Relaxed structures from a DFT study of the reaction N-H* + Hf(NMe2)4 → N-Hf(NMe2)3* + HNMe2 (first ligand exchange) on amorphous Si3N4 with 4.3 NH2 and 4.3 NH per nm²

They can include metastable forms and reference structures, such as a clean host or a free molecule. Learned potentials proposed many of the starting structures, and made any amorphous part.

A slab (C6H45HfN49Si31), relaxed in r2SCAN+rVV10 with the first 39 atoms held:
132
Lattice="10.7284 0 0 0.5929 10.8538 0 0 0 27.5" pbc="T T F"
H 2.188 4.547 6
H 5.754 2.33 6.18
H 10.494 4.261 6.169
H 3.997 7.335 6.398
H 6.981 8.052 6.417
H 3.483 2.948 6.589
H 6.258 10.457 6.727
H 5.228 4.859 6.786
Si 1.007 4.577 6.898
H 1.956 8.568 7.009
H 10.335 1.802 7.178
N 3.734 6.919 7.282
Si 5.192 1.868 7.478
N 3.711 2.662 7.536
N 8.811 6.255 7.483
H 2.967 10.382 7.474
N 5.474 0.144 7.553
H 8.732 0.884 7.605
H 11.187 8.916 7.608
N 0.959 6.191 7.706
Si 7.428 7.49 7.714
N 8.138 0.096 7.828
Si 4.791 5.75 7.882
Si 2.231 7.385 7.867
N 10.335 8.554 8.019
N 1.193 3.546 8.275
Si 10.277 6.88 8.401
N 3.258 10.443 8.433
Si 10.619 2.415 8.501
N 6.178 6.616 8.522
Si 6.697 0.455 8.707
N 6.376 2.136 8.839
Si 2.889 3.427 8.774
Si 9.291 9.658 8.783
Si 8.696 4.95 8.914
N 7.897 8.588 8.904
N 9.094 3.269 8.985
N 3.942 4.813 9.137
N 2.371 7.853 9.543
Si 2.263 0.794 9.616
N 0.54 1.14 9.569
Si 3.485 9.26 9.631
Si 7.499 3.028 9.841
N 9.797 5.968 9.783
N 7.275 4.74 9.895
N 3.091 2.253 9.985
N 4.98 8.627 10.001
Si 6.64 8.917 10.04
Si 6.424 6.199 10.216
N 7.103 10.53 10.347
N 9.645 10.522 10.319
Si 3.918 5.094 10.824
N 3.425 10.559 10.811
Si 10.525 0.265 10.903
Si 1.963 7.06 11.101
N 7.033 7.59 11.101
N 2.294 5.338 11.276
N 5.013 6.28 11.25
Si 10.035 5.74 11.439
N 7.795 2.457 11.464
Si 8.423 10.34 11.516
Si 3.669 2.44 11.605
N 4.64 3.788 11.59
Si 4.704 7.941 11.616
N 0.96 9.68 11.621
N 10.515 4.099 11.771
N 11.108 7.049 11.755
N 3.035 7.988 12.137
N 4.747 1.264 12.242
N 10.485 1.354 12.286
Si 9.439 2.776 12.269
Si 4.384 10.702 12.263
Si 1.438 4.239 12.379
Si 10.636 8.567 12.429
N 8.959 8.862 12.378
N 2.226 2.679 12.54
H 5.108 4.005 12.464
N 8.732 6.026 12.511
Si 7.919 7.509 12.545
Si 6.454 1.781 12.561
N 5.257 9.272 12.594
Si 2.143 9.349 12.839
N 7.39 0.392 12.906
Si 1.294 1.386 13.204
H 8.553 5.313 13.208
N 2.937 10.818 13.316
H 5.77 9.115 13.456
H 7.876 10.683 13.738
N 6.199 2.883 13.834
N 9.073 3.251 13.902
N 0.868 8.785 13.882
N 1.414 4.784 13.989
N 7.035 7.634 14.034
H 1.159 5.763 14.087
H 6.921 3.508 14.154
H 9.82 3.781 14.342
H 6.392 6.885 14.265
H 5.364 2.864 14.413
H 8.662 2.584 14.541
H 3.938 5.929 14.495
H 0.991 8.085 14.6
H 7.61 7.824 14.844
N 0.999 1.81 14.896
H 10.761 2.051 15.087
H 3.364 0.848 15.253
H 3.614 7.456 15.32
H 1.223 1.017 15.492
C 3.894 6.401 15.483
H 5.058 1.02 15.691
Hf 2.166 3.921 15.739
H 4.913 6.407 15.91
C 4.03 1.286 15.993
N 3.868 2.725 16.102
N 2.96 5.716 16.349
H 5.908 2.968 16.648
H 10.458 5.529 16.577
H 3.858 0.781 16.96
C 4.897 3.222 17.011
H 4.835 4.304 17.124
N 0.753 3.806 17.197
H 9.403 4.232 17.174
C 10.377 4.73 17.32
H 2.556 7.423 17.53
C 2.872 6.372 17.632
H 10.5 2.128 18.045
H 4.807 2.769 18.012
H 1.546 2.067 18.061
C 0.685 2.735 18.164
H 3.844 6.387 18.155
H 10.347 5.202 18.314
H 2.156 5.857 18.274
H 0.685 3.116 19.197

A slab (C6H45HfN49Si31), relaxed in r2SCAN+rVV10 with the first 39 atoms held:
132
Lattice="10.7284 0 0 0.5929 10.8538 0 0 0 27.5" pbc="T T F"
H 2.188 4.547 6
H 5.754 2.33 6.18
H 10.494 4.26 6.169
H 3.997 7.335 6.398
H 6.981 8.052 6.418
H 3.483 2.948 6.589
H 6.258 10.457 6.727
H 5.228 4.858 6.786
Si 1.007 4.578 6.898
H 1.956 8.568 7.009
H 10.335 1.802 7.178
N 3.734 6.919 7.282
Si 5.192 1.868 7.478
N 3.711 2.662 7.536
N 8.811 6.255 7.483
H 2.967 10.382 7.474
N 5.474 0.144 7.553
H 8.732 0.884 7.606
H 11.187 8.916 7.608
N 0.959 6.191 7.706
Si 7.428 7.49 7.714
N 8.138 0.096 7.828
Si 4.791 5.75 7.882
Si 2.231 7.385 7.867
N 10.335 8.554 8.019
N 1.193 3.546 8.276
Si 10.277 6.88 8.401
N 3.258 10.443 8.433
Si 10.619 2.415 8.501
N 6.178 6.616 8.522
Si 6.696 0.455 8.708
N 6.376 2.136 8.84
Si 2.89 3.427 8.774
Si 9.291 9.658 8.783
Si 8.696 4.95 8.914
N 7.897 8.588 8.904
N 9.094 3.269 8.985
N 3.942 4.813 9.137
N 2.371 7.853 9.543
Si 2.249 0.807 9.6
N 0.536 1.14 9.577
Si 3.449 9.273 9.654
Si 7.492 3.031 9.835
N 9.779 5.989 9.788
N 7.279 4.75 9.903
N 3.072 2.27 9.995
N 4.969 8.674 10.003
Si 6.625 8.939 10
Si 6.407 6.2 10.217
N 7.127 10.536 10.334
N 9.705 10.482 10.306
Si 3.901 5.075 10.822
N 3.377 10.585 10.805
Si 10.583 0.207 10.945
Si 1.997 7.093 11.131
N 4.994 6.259 11.215
N 6.895 7.661 11.167
N 2.296 5.341 11.309
N 7.763 2.44 11.446
Si 10.027 5.771 11.446
Si 8.469 10.294 11.474
Si 3.629 2.443 11.621
N 4.633 3.773 11.602
Si 4.786 7.932 11.603
N 10.483 4.111 11.754
N 0.409 7.043 11.771
N 1.041 9.676 11.757
N 3.104 8 12.146
N 4.698 1.236 12.219
Si 9.409 2.774 12.239
N 10.45 1.356 12.276
N 8.976 8.82 12.278
Si 4.253 10.724 12.273
Si 1.402 4.241 12.369
Si 10.66 8.573 12.423
Si 6.413 1.722 12.505
H 5.059 4.043 12.478
N 8.727 6.066 12.532
N 2.198 2.695 12.583
Si 7.88 7.536 12.585
H 6.186 9.668 12.607
N 5.229 9.313 12.713
N 7.27 0.273 12.835
H 8.46 5.281 13.119
Si 1.229 1.392 13.234
Si 2.228 9.211 13.207
N 2.314 0.006 13.371
H 8.102 10.803 13.759
N 6.219 2.746 13.864
N 8.974 3.254 13.856
H 6.823 3.532 14.047
N 1.313 4.846 13.988
N 6.978 7.644 14.035
N 0.712 8.735 13.959
H 0.591 5.534 14.164
H 5.309 2.816 14.288
H 8.475 2.563 14.404
H 9.813 3.5 14.373
H 4.064 6.656 14.385
H 2.346 6.694 14.475
H 1.25 4.107 14.679
H 0.673 8.045 14.695
N 0.73 1.817 14.845
H 7.486 7.149 14.765
N 3.274 8.605 14.808
C 3.231 7.128 14.93
Hf 5.481 8.772 14.962
H 10.627 1.331 15.157
H 1.452 1.686 15.542
H 3.748 0.72 15.656
H 5.81 5.759 15.695
N 6.152 10.513 15.744
H 2.517 10.27 15.846
H 7.34 0.782 15.871
H 8.151 9.868 15.862
H 3.293 6.819 15.975
C 2.729 9.219 16.034
H 5.163 1.699 16.063
C 4.69 0.722 16.212
C 7.511 10.68 16.219
H 1.797 8.738 16.347
C 5.845 6.182 16.701
N 5.715 7.623 16.668
H 3.431 9.135 16.875
H 6.799 5.876 17.161
H 4.464 0.631 17.288
H 5.044 5.707 17.291
H 7.563 10.684 17.318
C 5.77 8.153 18.015
H 5.702 9.242 18.01
H 6.707 7.877 18.523
H 4.947 7.767 18.639

A slab (C6H45HfN49Si31), relaxed in r2SCAN+rVV10 with the first 39 atoms held:
132
Lattice="10.7284 0 0 0.5929 10.8538 0 0 0 27.5" pbc="T T F"
H 2.188 4.547 6
H 5.754 2.33 6.18
H 10.494 4.261 6.169
H 3.997 7.335 6.398
H 6.981 8.052 6.417
H 3.483 2.948 6.589
H 6.258 10.457 6.727
H 5.228 4.859 6.786
Si 1.007 4.577 6.898
H 1.956 8.568 7.009
H 10.335 1.802 7.178
N 3.734 6.919 7.282
Si 5.192 1.868 7.478
N 3.711 2.662 7.536
N 8.811 6.255 7.483
H 2.967 10.382 7.474
N 5.474 0.144 7.553
H 8.732 0.884 7.605
H 11.187 8.916 7.608
N 0.959 6.191 7.706
Si 7.428 7.49 7.714
N 8.138 0.096 7.828
Si 4.791 5.75 7.882
Si 2.231 7.385 7.867
N 10.335 8.554 8.019
N 1.193 3.546 8.275
Si 10.277 6.88 8.401
N 3.258 10.443 8.433
Si 10.619 2.415 8.501
N 6.178 6.616 8.522
Si 6.697 0.455 8.707
N 6.376 2.136 8.839
Si 2.889 3.427 8.774
Si 9.291 9.658 8.783
Si 8.696 4.95 8.914
N 7.897 8.588 8.904
N 9.094 3.269 8.985
N 3.942 4.813 9.137
N 2.371 7.853 9.543
Si 2.253 0.794 9.615
N 0.529 1.132 9.564
Si 3.484 9.261 9.63
Si 7.498 3.029 9.836
N 9.806 5.957 9.786
N 7.273 4.738 9.888
N 3.068 2.26 9.996
N 4.98 8.633 10.009
Si 6.643 8.914 10.04
Si 6.429 6.2 10.214
N 7.098 10.53 10.346
N 9.637 10.505 10.33
Si 3.917 5.103 10.822
N 3.413 10.559 10.808
Si 10.516 0.263 10.905
Si 1.959 7.07 11.103
N 7.055 7.584 11.082
N 5.017 6.285 11.247
N 2.29 5.349 11.269
Si 10.034 5.741 11.449
N 7.791 2.459 11.456
Si 8.41 10.333 11.527
Si 3.646 2.452 11.618
N 4.626 3.794 11.592
Si 4.705 7.942 11.616
N 0.952 9.68 11.63
N 10.529 4.112 11.836
N 11.102 7.056 11.761
N 3.037 7.992 12.143
N 4.735 1.274 12.235
N 10.478 1.352 12.277
Si 9.434 2.774 12.278
Si 4.373 10.711 12.254
Si 1.467 4.264 12.4
Si 10.623 8.569 12.439
N 8.936 8.861 12.418
Si 6.444 1.784 12.532
H 5.085 4.016 12.47
N 8.718 6.011 12.503
N 2.22 2.694 12.584
Si 7.893 7.492 12.56
N 5.278 9.287 12.577
Si 2.144 9.361 12.84
N 7.367 0.397 12.91
Si 1.27 1.396 13.229
H 8.611 5.336 13.251
N 2.946 10.827 13.319
H 5.625 9.119 13.511
H 7.769 10.67 13.72
N 6.185 2.906 13.802
N 9.007 3.182 13.919
N 0.874 8.786 13.885
N 1.609 4.978 13.962
H 6.445 6.572 14.023
N 6.973 7.45 14.019
H 1.26 5.918 14.079
H 6.939 3.46 14.179
H 8.595 2.403 14.424
H 5.393 2.792 14.414
H 9.852 3.432 14.426
H 1.004 8.092 14.607
H 1.363 4.393 14.749
N 0.798 1.825 14.842
H 4.032 7.664 14.815
H 9.557 10.711 15.01
H 10.746 1.284 15.194
H 1.562 1.717 15.499
H 9.654 9.05 15.535
H 6.921 1.221 15.785
C 3.856 7.978 15.847
H 3.207 8.866 15.819
C 9.284 10.037 15.835
Hf 7.039 8.16 15.941
N 7.852 10.009 16.074
H 3.296 7.172 16.347
C 6.743 0.428 16.526
H 6.654 5.389 16.479
N 5.102 8.258 16.527
H 8.321 4.8 16.559
H 5.665 0.364 16.691
H 9.842 10.338 16.735
C 7.588 5.459 17.051
N 8.047 6.833 17.121
H 7.219 0.744 17.467
H 10.082 6.372 17.487
C 9.251 6.964 17.906
H 9.573 8.006 17.947
C 4.895 8.605 17.921
H 7.38 5.045 18.05
H 4.282 9.512 18.025
H 5.851 8.797 18.423
H 4.392 7.798 18.474
H 9.103 6.619 18.941
